Relaxed structures from a DFT study of interstitial Zr in ZrO2 (P21/c)

They can include metastable forms and reference structures, such as a clean host or a free molecule. Learned potentials proposed many of the starting structures, and made any amorphous part.

A periodic cell (O96Zr49, charge +4), relaxed in r2SCAN:
145
Lattice="-4.2817 -10.4501 -5.2588 4.2817 -10.4501 5.2588 -11.1779 5.2251 5.2588" pbc="T T T"
Zr -3.379 -10.246 -3.763
O -4.918 -9.118 -2.77
O -4.444 -11.803 -2.531
O -4.492 -6.59 -2.52
O -2.61 -14.785 -1.817
O -7.755 -9.561 -1.806
O -2.62 -9.616 -1.818
O -2.658 -4.402 -1.754
Zr -6.033 -10.682 -1.56
Zr -6.073 -5.41 -1.528
Zr -3.729 -8.062 -1.159
Zr -3.825 -13.284 -1.105
Zr -8.954 -8.075 -1.123
O -2.102 -17.437 -0.817
O -7.235 -12.173 -0.821
O -2.059 -12.23 -0.776
O -12.312 -6.976 -0.806
O -7.18 -6.979 -0.794
O -2.018 -7.019 -0.842
O -5.334 -9.169 -0.164
O -0.242 -19.653 -0.126
O -5.402 -14.409 -0.119
O -10.472 -9.244 -0.101
O -0.239 -9.223 -0.092
O -10.553 -3.988 -0.125
O -0.224 -3.955 -0.123
O -5.395 -3.948 -0.08
O -0.38 -14.518 0.02
O -4.776 -6.442 0.047
O -4.908 -11.705 0.102
O 0.174 -11.765 0.252
O -9.885 -6.662 0.435
O -8.109 -8.757 0.826
O -3.095 -8.672 0.831
O -13.36 -3.503 0.798
O -8.215 -3.451 0.796
O -3.057 -3.431 0.841
O -3.144 -13.912 0.866
Zr -6.152 -7.622 0.946
Zr -1.356 -18.097 1.109
Zr -6.476 -12.85 1.082
Zr -11.747 -7.649 1.103
Zr -1.34 -7.622 1.123
Zr -6.457 -2.379 1.103
Zr -1.308 -2.387 1.094
Zr -11.676 -2.349 1.095
Zr -1.471 -12.849 1.238
Zr -4.275 -15.481 1.542
Zr -9.465 -10.44 1.495
Zr -4.25 -10.236 1.532
Zr -4.194 -4.96 1.531
Zr 0.87 -5.027 1.531
Zr -9.451 -4.81 1.503
Zr -4.246 0.216 1.54
Zr 0.846 -15.562 1.639
Zr 0.889 -10.226 1.586
O -2.521 -16.538 1.813
O -7.695 -11.329 1.823
O -2.538 -11.276 1.835
O -12.785 -6.101 1.839
O -7.61 -6.127 1.781
O -2.479 -6.066 1.792
O -7.665 -0.858 1.79
O -2.495 -0.86 1.807
Zr -8.787 -7.623 2.317
O -5.837 -14.315 2.513
O -5.835 -9.063 2.482
O -0.691 -9.099 2.546
O -10.845 -9.01 2.529
O -10.997 -3.853 2.518
O -5.828 -3.878 2.529
O -0.664 -3.88 2.515
O -5.817 1.354 2.528
O -0.69 -14.327 2.575
O -10.511 -11.783 2.736
O -5.366 -11.769 2.733
O -5.302 -6.543 2.693
O -10.502 -1.328 2.735
O -5.345 -1.337 2.749
O -5.368 -17.007 2.824
O -0.231 -11.784 2.803
O -0.181 -6.569 2.763
O -10.446 -6.549 2.914
O -8.664 -14.781 3.42
O 1.655 -9.581 3.446
O -8.621 -9.42 3.386
O -8.62 -4.32 3.397
O -8.647 0.885 3.426
O -3.522 -14.81 3.466
O -3.537 -9.589 3.466
O -3.493 -4.354 3.451
Zr -6.975 -15.852 3.682
Zr -12.15 -10.737 3.736
Zr -6.919 -10.658 3.731
Zr -6.858 -5.372 3.736
Zr -1.765 -5.446 3.744
Zr -12.065 -0.213 3.75
Zr -6.937 -0.226 3.717
Zr -1.781 -10.645 3.78
Zr -12.118 -5.445 3.784
Zr -4.684 -13.254 4.128
Zr -4.672 -8.044 4.144
Zr -4.661 -2.823 4.145
Zr -9.84 2.386 4.126
Zr -9.864 -13.282 4.172
Zr 0.471 -13.268 4.18
Zr 0.433 -8.068 4.173
Zr -9.86 -2.819 4.164
O -8.146 -7.022 4.277
O -2.944 -12.204 4.421
O 2.224 -12.199 4.423
O -2.951 -6.972 4.434
O -8.138 -1.735 4.44
O -8.155 -12.12 4.453
Zr -10.126 -8.112 4.604
O -6.278 -9.176 5.132
O -6.264 -3.957 5.143
O -1.129 -9.178 5.172
O -5.828 -6.48 5.336
O -10.893 3.948 5.348
O -10.945 -11.758 5.375
O -5.797 -11.726 5.355
O -0.629 -11.708 5.397
O -0.642 -6.507 5.404
O -10.93 -1.28 5.385
O -5.814 -1.343 5.353
O -9.093 1.697 6.042
O -3.966 -8.68 6.079
O 1.206 -8.714 6.076
O -9.106 -3.509 6.062
O -3.939 -3.469 6.068
O -9.1 -8.77 6.152
Zr -7.413 -2.433 6.346
Zr -7.312 -7.629 6.362
Zr -2.225 -7.628 6.376
Zr -5.115 -10.238 6.773
Zr -5.131 -4.982 6.766
O -8.548 -6.129 7.019
O -8.573 -11.341 7.104
O -3.393 -6.068 7.053
O -8.544 -0.874 7.078
O -6.705 -9.093 7.764
O -6.708 -3.877 7.766
O -6.201 -6.573 7.97
Zr -7.789 -5.454 8.973

A periodic cell (O96Zr49, charge +3, net moment 1 μB), relaxed in r2SCAN:
145
Lattice="-4.2817 -10.4501 -5.2588 4.2817 -10.4501 5.2588 -11.1779 5.2251 5.2588" pbc="T T T"
Zr -3.331 -10.192 -3.727
O -4.955 -9.103 -2.728
O -4.435 -11.774 -2.564
O -4.473 -6.563 -2.511
O -2.661 -14.813 -1.796
O -2.621 -9.581 -1.811
O -7.757 -9.544 -1.843
O -2.603 -4.339 -1.817
Zr -6 -10.611 -1.526
Zr -6.063 -5.45 -1.539
Zr -3.806 -13.273 -1.113
Zr -3.796 -8.054 -1.111
Zr -8.99 -8.037 -1.094
O -7.273 -12.247 -0.951
O -2.074 -17.428 -0.832
O -2.08 -12.198 -0.826
O -12.334 -7.012 -0.837
O -7.264 -6.955 -0.815
O -2.083 -6.953 -0.824
O -0.186 -3.943 -0.159
O -0.244 -19.627 -0.079
O -5.404 -14.407 -0.123
O -0.252 -14.404 -0.093
O -10.549 -9.199 -0.096
O -5.396 -9.185 -0.115
O -0.245 -9.189 -0.122
O -10.533 -3.952 -0.122
O -5.334 -4.019 -0.109
O -4.95 -11.711 0.079
O -4.936 -6.567 0.095
O -10.061 -6.496 0.127
O -4.738 -1.437 0.405
O -3.087 -13.912 0.817
O -8.239 -8.718 0.812
O -3.062 -8.712 0.8
O -2.951 -3.585 0.809
O -8.221 -3.52 0.784
O -13.368 -3.434 0.843
Zr -1.043 -2.396 0.955
Zr -1.309 -18.055 1.106
Zr -6.459 -12.861 1.105
Zr -1.35 -12.853 1.114
Zr -11.644 -7.622 1.119
Zr -6.536 -7.648 1.094
Zr -1.318 -7.635 1.081
Zr -11.618 -2.389 1.095
Zr -6.586 -2.409 1.106
Zr -4.247 -15.462 1.516
Zr 0.908 -15.457 1.535
Zr 0.885 -10.253 1.541
Zr -4.261 -10.215 1.505
Zr -4.286 -5.2 1.494
Zr -9.426 -5.022 1.533
Zr 0.906 -5.013 1.532
Zr -4.295 0.393 1.517
Zr -9.42 -10.222 1.575
O -2.513 -16.535 1.793
O -7.673 -11.335 1.762
O -2.522 -11.304 1.796
O -12.791 -6.07 1.792
O -7.665 -6.088 1.818
O -2.536 -6.144 1.826
O -7.662 -0.883 1.84
O -2.464 -0.886 1.796
Zr -3.668 -2.435 2.343
O -5.833 -14.319 2.51
O -0.664 -14.324 2.523
O -10.996 -9.098 2.542
O -5.833 -9.102 2.507
O -0.681 -9.097 2.514
O -10.971 -3.881 2.513
O -5.685 -3.77 2.525
O -0.685 -3.845 2.485
O -5.845 1.388 2.52
O -5.348 -16.995 2.741
O -5.334 -11.8 2.714
O -5.355 -6.559 2.74
O -0.199 -6.555 2.734
O -10.479 -1.352 2.73
O -10.531 -11.787 2.799
O -0.213 -11.787 2.817
O -10.488 -6.568 2.761
O -5.322 -1.262 2.871
O -3.492 -14.786 3.426
O -8.653 -9.58 3.45
O -3.507 -9.563 3.418
O -8.632 -4.332 3.44
O -3.462 -4.273 3.401
O -8.649 0.848 3.436
O -8.691 -14.857 3.513
O 1.634 -9.587 3.466
Zr -6.919 -15.886 3.749
Zr -6.921 -10.677 3.714
Zr -1.814 -10.634 3.687
Zr -6.97 -5.489 3.747
Zr -12.072 -5.448 3.741
Zr -1.766 -5.448 3.728
Zr -12.062 -0.232 3.703
Zr -12.086 -10.651 3.772
Zr -6.961 -0.215 3.782
Zr -4.688 -13.288 4.129
Zr 0.477 -13.308 4.143
Zr 0.471 -8.036 4.136
Zr -9.765 2.391 4.105
Zr -9.838 -13.272 4.179
Zr -9.863 -8.064 4.17
Zr -4.705 -8.059 4.168
Zr -9.846 -2.834 4.154
O -8.085 -12.203 4.421
O -8.119 -6.973 4.442
O -2.887 -12.195 4.453
O 2.244 -12.204 4.463
O -2.987 -6.925 4.453
O -8.102 -1.765 4.479
Zr -4.929 -2.854 4.555
O -6.269 -9.2 5.131
O -1.113 -9.223 5.138
O -5.748 -11.725 5.35
O -6.408 -4.068 5.272
O -10.821 4 5.314
O -10.936 -11.71 5.395
O -10.946 -6.506 5.402
O -5.78 -6.534 5.377
O -0.64 -6.507 5.363
O -10.936 -1.256 5.362
O -5.87 -1.276 5.497
O -9.097 -8.71 6.074
O -3.927 -8.732 6.057
O 1.219 -8.676 6.064
O -9.162 -3.463 6.12
O -9.112 1.769 6.087
O -3.948 -3.531 6.187
Zr -7.374 -7.64 6.365
Zr -2.241 -7.578 6.36
Zr -7.468 -2.402 6.474
Zr -5.128 -10.242 6.759
Zr -5.176 -5.086 6.877
O -8.522 -11.31 7.061
O -8.546 -6.09 7.074
O -3.419 -6.114 7.101
O -8.562 -0.838 7.095
O -6.672 -9.115 7.749
O -6.718 -3.876 7.836
O -6.235 -6.586 7.997
Zr -7.811 -5.415 8.99

A periodic cell (O96Zr49, charge +2), relaxed in r2SCAN:
145
Lattice="-4.2817 -10.4501 -5.2588 4.2817 -10.4501 5.2588 -11.1779 5.2251 5.2588" pbc="T T T"
Zr -3.357 -10.209 -3.729
O -4.953 -9.092 -2.723
O -4.443 -11.778 -2.545
O -4.471 -6.56 -2.516
O -2.597 -4.339 -1.852
O -2.67 -14.806 -1.802
O -7.771 -9.552 -1.804
O -2.621 -9.577 -1.815
Zr -6.007 -10.605 -1.525
Zr -6.066 -5.454 -1.538
Zr -3.823 -13.266 -1.115
Zr -3.797 -8.051 -1.11
Zr -8.994 -8.034 -1.088
O -7.254 -12.262 -0.938
O -2.075 -17.426 -0.834
O -2.084 -12.196 -0.827
O -12.34 -7.006 -0.834
O -7.263 -6.957 -0.815
O -2.088 -6.945 -0.815
O -0.18 -3.954 -0.163
O -0.252 -19.622 -0.082
O -5.404 -14.411 -0.112
O -0.253 -14.404 -0.102
O -10.551 -9.189 -0.094
O -5.394 -9.177 -0.11
O -0.242 -9.192 -0.121
O -5.372 -4.011 -0.12
O -10.529 -3.95 -0.119
O -4.948 -11.712 0.091
O -4.937 -6.556 0.089
O -10.063 -6.488 0.128
O -4.71 -1.455 0.377
O -2.934 -3.7 0.738
O -3.087 -13.912 0.817
O -8.244 -8.7 0.83
O -3.057 -8.725 0.795
O -8.214 -3.504 0.797
O -13.374 -3.447 0.838
Zr -1.137 -2.4 0.93
Zr -1.315 -18.054 1.106
Zr -6.475 -12.864 1.11
Zr -1.352 -12.851 1.108
Zr -11.646 -7.618 1.117
Zr -6.526 -7.641 1.099
Zr -1.319 -7.634 1.091
Zr -11.626 -2.396 1.095
Zr -6.544 -2.409 1.111
Zr -4.25 -15.457 1.52
Zr 0.91 -15.458 1.523
Zr 0.889 -10.253 1.54
Zr -4.261 -10.22 1.507
Zr -4.271 -5.175 1.494
Zr -9.416 -5.012 1.533
Zr 0.894 -5.002 1.531
Zr -4.27 0.353 1.54
Zr -9.419 -10.219 1.567
O -2.513 -16.526 1.792
O -7.668 -11.32 1.762
O -2.525 -11.309 1.798
O -12.802 -6.072 1.793
O -7.66 -6.078 1.812
O -7.657 -0.89 1.842
O -2.434 -0.788 1.784
O -2.542 -6.184 1.864
Zr -3.566 -2.481 2.356
O -5.837 -14.319 2.516
O -0.667 -14.329 2.514
O -10.996 -9.097 2.54
O -5.832 -9.11 2.509
O -0.679 -9.101 2.517
O -10.972 -3.88 2.513
O -5.673 -3.78 2.525
O -0.723 -3.846 2.493
O -5.844 1.389 2.533
O -5.347 -16.992 2.746
O -5.337 -11.802 2.725
O -5.358 -6.577 2.746
O -0.189 -6.559 2.742
O -10.485 -1.353 2.737
O -10.531 -11.787 2.787
O -0.215 -11.793 2.802
O -10.49 -6.565 2.758
O -5.296 -1.264 2.835
O -3.497 -14.785 3.43
O -3.502 -9.568 3.421
O -8.634 -4.336 3.444
O -3.471 -4.308 3.448
O -8.644 0.849 3.443
O -8.694 -14.859 3.513
O -8.658 -9.585 3.454
O 1.635 -9.593 3.472
Zr -6.922 -15.884 3.749
Zr -6.921 -10.677 3.718
Zr -1.803 -10.64 3.693
Zr -6.954 -5.485 3.747
Zr -1.764 -5.465 3.741
Zr -12.077 -5.446 3.737
Zr -12.064 -0.23 3.706
Zr -12.092 -10.651 3.76
Zr -6.939 -0.218 3.766
Zr -4.681 -13.283 4.142
Zr 0.462 -13.33 4.135
Zr 0.473 -8.045 4.149
Zr -9.777 2.389 4.116
Zr -9.842 -13.275 4.177
Zr -9.86 -8.061 4.165
Zr -4.7 -8.063 4.168
Zr -9.842 -2.833 4.158
O -8.087 -12.208 4.417
O 2.219 -12.211 4.433
O -8.112 -6.973 4.436
O -2.882 -12.189 4.459
O -2.979 -6.948 4.467
Zr -4.917 -2.849 4.497
O -8.103 -1.762 4.475
O -6.266 -9.2 5.133
O -1.105 -9.242 5.148
O -6.41 -4.066 5.261
O -10.844 4.002 5.307
O -10.937 -11.711 5.384
O -5.755 -11.725 5.358
O -10.944 -6.506 5.396
O -5.774 -6.535 5.378
O -0.64 -6.51 5.371
O -10.94 -1.26 5.369
O -5.862 -1.259 5.474
O -9.094 -8.709 6.064
O -3.927 -8.738 6.067
O 1.206 -8.65 6.081
O -9.156 -3.46 6.123
O -9.108 1.767 6.09
O -3.968 -3.506 6.2
Zr -7.368 -7.638 6.363
Zr -2.233 -7.591 6.372
Zr -7.453 -2.396 6.455
Zr -5.121 -10.246 6.77
Zr -5.17 -5.073 6.864
O -8.524 -11.318 7.055
O -8.543 -6.088 7.068
O -3.413 -6.111 7.098
O -8.567 -0.837 7.087
O -6.671 -9.115 7.749
O -6.721 -3.877 7.834
O -6.233 -6.585 7.993
Zr -7.803 -5.42 8.99
